Relaxed structures: Fm-3m KF(100) on Pnma Sr2Sn(100)

4 cells of KF(100) on 1 of Sr2Sn(100), with [001] along [010]; the film is strained by +1.4% and −4.5% in the plane and +0.9% along its normal. The learned potential PET-MAD placed the film on the substrate, for up to three pairs of terminations. DFT then relaxed up to 6 Å on each side of the interface, with the rest of the substrate held and the rest of the film rigid, and the same atoms of each slab alone.

The interface (28 F, 28 K, 12 Sn and 24 Sr atoms), relaxed in r2SCAN+rVV10:
92
Lattice="5.3505 0 0 0 10.0776 0 0 0 56" pbc="T T F"
Sr 1.34 8.2 6.522
Sr 1.336 4.123 7.004
Sn 4.017 6.237 7.79
Sn 1.341 1.127 8.24
Sr 4.016 9.497 8.958
Sr 4.018 3.242 9.931
Sr 1.345 6.861 10.385
Sr 1.338 0.743 11.549
Sn 1.338 3.962 12.347
Sn 4.013 9 12.327
Sr 4.013 5.782 13.125
Sr 4.013 1.824 14.255
Sr 1.338 8.253 14.613
Sr 1.338 4.296 15.743
Sn 1.338 1.077 16.541
Sn 4.013 6.116 16.521
Sr 4.013 9.335 17.319
Sr 4.013 3.214 18.449
Sr 1.338 6.863 18.807
Sr 1.338 0.743 19.937
Sn 1.338 3.962 20.735
Sn 4.013 9 20.715
Sr 4.013 5.782 21.513
Sr 4.013 1.824 22.643
Sr 1.338 8.253 23.001
Sr 1.338 4.296 24.131
Sn 1.338 1.077 24.929
Sn 4.013 6.116 24.91
Sr 4.012 9.309 25.719
Sr 4.012 3.236 26.845
Sr 1.335 6.804 27.372
Sr 1.335 0.605 28.289
Sn 4.011 8.981 29.06
Sn 1.334 3.86 29.475
Sr 4.007 5.949 30.243
Sr 4.009 1.926 30.613
F 4.001 6.325 32.651
F 4 1.493 33.003
K 3.999 8.913 33.036
K 1.324 6.391 33.069
K 1.325 1.403 33.35
K 3.991 3.98 33.615
F 1.324 8.917 33.582
F 1.315 3.931 33.794
F 1.323 1.385 36.084
K 3.998 1.366 36.063
F 1.323 6.421 36.09
K 3.998 6.455 36.11
K 1.322 8.933 36.092
F 3.998 8.945 36.071
K 1.319 3.911 36.239
F 3.994 3.914 36.184
K 1.323 1.386 38.785
F 3.998 1.386 38.785
F 1.323 3.906 38.785
K 3.998 3.906 38.785
K 1.323 6.425 38.785
F 3.998 6.425 38.785
F 1.323 8.944 38.785
K 3.998 8.944 38.785
F 1.323 1.386 41.446
K 3.998 1.386 41.446
K 1.323 3.906 41.446
F 3.998 3.906 41.446
F 1.323 6.425 41.446
K 3.998 6.425 41.446
K 1.323 8.944 41.446
F 3.998 8.944 41.446
K 1.323 1.386 44.107
F 3.998 1.386 44.107
F 1.323 3.906 44.107
K 3.998 3.906 44.107
K 1.323 6.425 44.107
F 3.998 6.425 44.107
F 1.323 8.944 44.107
K 3.998 8.944 44.107
F 1.322 1.393 46.778
K 4.008 1.393 46.769
K 1.333 3.912 46.769
F 3.998 3.913 46.778
F 1.322 6.432 46.778
K 4.008 6.431 46.769
K 1.333 8.951 46.769
F 3.998 8.951 46.778
K 1.323 1.385 49.433
F 3.996 1.385 49.41
F 1.321 3.905 49.41
K 3.998 3.905 49.433
K 1.323 6.424 49.433
F 3.996 6.424 49.41
F 1.321 8.944 49.41
K 3.998 8.944 49.433

The strained slab of Fm-3m KF(100) alone (28 F and 28 K atoms), relaxed in r2SCAN+rVV10:
56
Lattice="5.3505 0 0 0 10.0776 0 0 0 30.24" pbc="T T F"
K 1.332 1.368 7.133
F 4.007 1.368 7.149
F 1.332 3.888 7.149
K 4.007 3.888 7.133
K 1.332 6.407 7.133
F 4.007 6.407 7.149
F 1.332 8.927 7.149
K 4.007 8.927 7.133
F 1.331 1.369 9.793
K 4.008 1.369 9.799
K 1.332 3.888 9.799
F 4.007 3.888 9.793
F 1.331 6.408 9.793
K 4.008 6.407 9.799
K 1.332 8.927 9.799
F 4.007 8.927 9.793
K 1.333 1.368 12.459
F 4.008 1.368 12.459
F 1.333 3.888 12.459
K 4.008 3.888 12.459
K 1.333 6.407 12.459
F 4.008 6.407 12.459
F 1.333 8.927 12.459
K 4.008 8.927 12.459
F 1.333 1.368 15.12
K 4.008 1.368 15.12
K 1.333 3.888 15.12
F 4.008 3.888 15.12
F 1.333 6.407 15.12
K 4.008 6.407 15.12
K 1.333 8.927 15.12
F 4.008 8.927 15.12
K 1.333 1.368 17.781
F 4.008 1.368 17.781
F 1.333 3.888 17.781
K 4.008 3.888 17.781
K 1.333 6.407 17.781
F 4.008 6.407 17.781
F 1.333 8.927 17.781
K 4.008 8.927 17.781
K 4.018 1.375 20.443
K 1.342 3.894 20.443
K 4.018 6.414 20.443
K 1.342 8.933 20.443
F 1.332 1.376 20.452
F 4.007 3.895 20.452
F 1.332 6.414 20.452
F 4.007 8.934 20.452
K 1.332 1.368 23.107
F 4.006 1.368 23.085
F 1.331 3.887 23.085
K 4.008 3.887 23.107
K 1.332 6.406 23.107
F 4.006 6.407 23.085
F 1.331 8.926 23.085
K 4.008 8.926 23.107
